Relaxed structures: TiN(001) on ZrO2(210) (polar orthorhombic hafnia structure)

The metal film is strained to fit the substrate, and the learned potential PET-MAD placed it. DFT then relaxed the substrate's upper half and the film's two nearest planes, with the rest of the film rigid.

The substrate's slab alone (64 O and 32 Zr atoms), relaxed in r2SCAN+rVV10:
96
Lattice="0 10.1686 0 -11.4129 0 0 0 0 28.207" pbc="T T F"
O -1.14 0.905 5.537
O -6.975 1.186 5.5
O -1.14 5.989 5.537
O -6.975 6.27 5.5
Zr -5.427 0.148 6.143
Zr -5.427 5.232 6.143
O -3.834 1.357 6.306
Zr -11.19 2.089 6.309
O -3.834 6.441 6.306
Zr -11.19 7.173 6.309
O -9.582 0.937 6.485
O -3.708 3.948 6.546
O -9.582 6.022 6.485
O -3.708 9.032 6.546
O -9.53 3.463 6.622
O -9.53 8.547 6.622
Zr -7.883 2.297 6.917
O -6.193 3.498 6.89
Zr -7.883 7.381 6.917
O -6.193 8.583 6.89
Zr -2.205 0.109 7.046
Zr -2.205 5.194 7.046
O -0.918 3.475 7.254
O -0.918 8.559 7.254
O -5.745 0.954 7.963
O -0.275 0.999 8.043
Zr -4.341 2.63 7.973
O -5.745 6.038 7.963
O -0.275 6.083 8.043
Zr -4.341 7.714 7.973
Zr -9.827 4.919 8.22
Zr -9.827 10.003 8.22
O -8.247 1.211 8.626
O -8.247 6.295 8.626
O -2.832 1.285 8.72
O -2.832 6.369 8.72
O -8.144 3.771 8.846
O -8.144 8.855 8.846
O -2.765 3.809 9.026
O -2.765 8.893 9.026
Zr -1.084 2.549 9.271
O -10.61 3.28 9.332
Zr -1.084 7.633 9.271
O -10.61 8.365 9.332
Zr -6.64 0.007 9.559
O -5.507 3.253 9.575
Zr -6.64 5.091 9.559
O -5.507 8.337 9.575
O -10.098 0.754 10.287
Zr -8.906 2.48 10.34
O -10.098 5.839 10.287
Zr -8.906 7.564 10.34
Zr -2.984 0.078 10.595
O -4.902 0.753 10.562
Zr -2.984 5.163 10.595
O -4.902 5.837 10.562
O -1.333 1.314 10.899
O -1.333 6.398 10.899
O -7.379 1.206 11.067
O -7.379 6.29 11.067
O -1.276 3.873 11.183
O -1.276 8.958 11.183
O -7.277 3.732 11.284
O -7.277 8.816 11.284
Zr -5.676 2.395 11.679
Zr -5.676 7.479 11.679
O -3.824 3.588 11.843
O -3.824 8.673 11.843
O -9.779 3.515 11.924
O -9.779 8.6 11.924
Zr -11.181 0.106 11.955
Zr -11.181 5.191 11.955
O -3.202 0.995 12.627
O -3.202 6.079 12.627
Zr -1.909 2.693 12.857
Zr -1.909 7.777 12.857
O -9.332 0.975 12.969
Zr -7.628 4.842 12.971
O -9.332 6.059 12.969
Zr -7.628 9.926 12.971
O -5.994 0.941 13.276
O -5.994 6.026 13.276
O -0.407 1.435 13.368
O -5.928 3.501 13.414
O -0.407 6.52 13.368
O -5.928 8.585 13.414
O -0.264 3.927 13.601
Zr -4.329 4.671 13.564
O -0.264 9.012 13.601
Zr -4.329 9.755 13.564
Zr -10.09 2.708 13.743
Zr -10.09 7.792 13.743
O -2.96 3.502 14.357
O -8.55 3.749 14.394
O -2.96 8.586 14.357
O -8.55 8.834 14.394

The strained film alone (52 N and 52 Ti atoms), relaxed in r2SCAN+rVV10:
104
Lattice="0 10.1686 0 -11.4129 0 0 0 0 28.207" pbc="T T F"
N -6.579 0.701 16.628
N -2.189 1.483 16.628
N -9.213 2.266 16.628
N -4.823 3.048 16.628
N -0.434 3.83 16.628
N -7.457 4.612 16.628
N -3.067 5.394 16.628
N -10.091 6.176 16.628
N -5.701 6.959 16.628
N -1.312 7.741 16.628
N -8.335 8.523 16.628
N -3.945 9.305 16.628
N -10.969 10.088 16.628
Ti -8.773 0.31 16.789
Ti -4.384 1.092 16.789
Ti -11.407 1.874 16.789
Ti -7.018 2.657 16.789
Ti -2.628 3.439 16.789
Ti -9.651 4.221 16.789
Ti -5.262 5.003 16.789
Ti -0.872 5.785 16.789
Ti -7.896 6.568 16.789
Ti -3.506 7.35 16.789
Ti -10.529 8.132 16.789
Ti -6.14 8.914 16.789
Ti -1.75 9.697 16.789
N -8.773 0.31 18.784
Ti -6.578 0.701 18.798
N -4.383 1.092 18.784
Ti -2.189 1.483 18.798
N -11.407 1.875 18.784
Ti -9.212 2.266 18.798
N -7.017 2.657 18.784
Ti -4.822 3.048 18.798
N -2.628 3.439 18.784
Ti -0.433 3.83 18.798
N -9.651 4.221 18.784
Ti -7.456 4.612 18.798
N -5.261 5.003 18.784
Ti -3.067 5.394 18.798
N -0.872 5.786 18.784
Ti -10.09 6.177 18.798
N -7.895 6.568 18.784
Ti -5.7 6.959 18.798
N -3.506 7.35 18.784
Ti -1.311 7.741 18.798
N -10.529 8.132 18.784
Ti -8.334 8.523 18.798
N -6.139 8.914 18.784
Ti -3.945 9.306 18.798
N -1.75 9.697 18.784
Ti -10.968 10.088 18.798
Ti -8.775 0.31 20.914
N -6.58 0.701 20.914
Ti -4.385 1.092 20.914
N -2.19 1.483 20.914
Ti -11.408 1.874 20.914
N -9.214 2.265 20.914
Ti -7.019 2.657 20.914
N -4.824 3.048 20.914
Ti -2.629 3.439 20.914
N -0.434 3.83 20.914
Ti -9.653 4.221 20.914
N -7.458 4.612 20.914
Ti -5.263 5.003 20.914
N -3.068 5.394 20.914
Ti -0.873 5.785 20.914
N -10.091 6.176 20.914
Ti -7.897 6.568 20.914
N -5.702 6.959 20.914
Ti -3.507 7.35 20.914
N -1.312 7.741 20.914
Ti -10.53 8.132 20.914
N -8.336 8.523 20.914
Ti -6.141 8.914 20.914
N -3.946 9.305 20.914
Ti -1.751 9.696 20.914
N -10.969 10.088 20.914
N -8.775 0.31 23.027
Ti -6.58 0.701 23.027
N -4.385 1.092 23.027
Ti -2.19 1.483 23.027
N -11.408 1.874 23.027
Ti -9.214 2.265 23.027
N -7.019 2.657 23.027
Ti -4.824 3.048 23.027
N -2.629 3.439 23.027
Ti -0.435 3.83 23.027
N -9.653 4.221 23.027
Ti -7.458 4.612 23.027
N -5.263 5.003 23.027
Ti -3.068 5.394 23.027
N -0.873 5.785 23.027
Ti -10.091 6.176 23.027
N -7.897 6.568 23.027
Ti -5.702 6.959 23.027
N -3.507 7.35 23.027
Ti -1.312 7.741 23.027
N -10.53 8.132 23.027
Ti -8.336 8.523 23.027
N -6.141 8.914 23.027
Ti -3.946 9.305 23.027
N -1.751 9.696 23.027
Ti -10.969 10.088 23.027
